Relaxed structures from a DFT study of the gas-phase reaction CH3C(O)OH + Si(OH)3(Si(OH)3) → SiH(OH)3 + Si(OH)3(OC(O)(CH3)); second reactant: a molecular model of an oxygen vacancy, surface modeled: silica

They can include metastable forms and fragments. Learned potentials proposed many of the starting structures.

A free molecule (2 C, 6 H, 5 O and 1 Si atoms, singlet), relaxed in ωB97X-D3(BJ):
14
pbc="F F F"
C 0.564 -1.895 -1.483
H 1.566 -1.59 -1.821
H 0.571 -2.947 -1.173
H -0.125 -1.75 -2.327
C 0.137 -1.019 -0.338
O -0.163 -1.423 0.771
O 0.111 0.283 -0.64
Si -0.365 1.343 0.597
O -0.346 2.832 -0.035
H 0.423 3.378 0.151
O 0.738 1.275 1.796
H 0.844 0.413 2.215
O -1.898 1.007 1.012
H -2.056 0.093 1.275

The products' complex (2 C, 10 H, 8 O and 2 Si atoms, singlet), relaxed in ωB97X-D3(BJ):
22
pbc="F F F"
C -1.8 -3.481 -0.988
H -0.766 -3.825 -1.135
H -2.208 -4.025 -0.123
H -2.403 -3.683 -1.881
C -1.801 -2.008 -0.685
O -2.425 -1.177 -1.312
O -1.025 -1.696 0.367
H 2.77 1.884 -1.991
O 3.551 3.348 -0.154
H 3.355 3.889 0.618
Si 2.433 2.243 -0.6
O 0.949 2.843 -0.374
H 0.182 2.239 -0.36
O 2.525 0.86 0.329
H 3.354 0.372 0.295
Si -0.973 -0.164 1.048
O -1.049 0.939 -0.169
H -1.673 0.651 -0.858
O 0.389 0.047 1.875
H 1.196 0.305 1.386
O -2.257 -0.145 2.043
H -2.327 0.581 2.67

The reactants' complex (2 C, 10 H, 8 O and 2 Si atoms, singlet), relaxed in ωB97X-D3(BJ):
22
pbc="F F F"
C -1.667 -1.855 2.146
H -1.598 -1.917 3.24
H -2.707 -1.952 1.81
H -1.074 -2.677 1.715
C -1.075 -0.573 1.636
O -1.478 0.01 0.638
O -0.041 -0.149 2.349
H 0.394 0.606 1.873
O -0.879 -0.996 -1.965
H -1.53 -0.928 -1.254
Si 0.617 -0.504 -1.515
O 1.109 -1.542 -0.324
H 1.929 -1.319 0.128
O 1.578 -0.572 -2.846
H 1.502 -1.353 -3.404
Si 0.705 1.703 -0.776
O 1.259 1.657 0.804
H 1.688 2.465 1.109
O 1.808 2.662 -1.523
H 1.675 2.851 -2.457
O -0.749 2.45 -0.888
H -1.466 1.933 -0.496
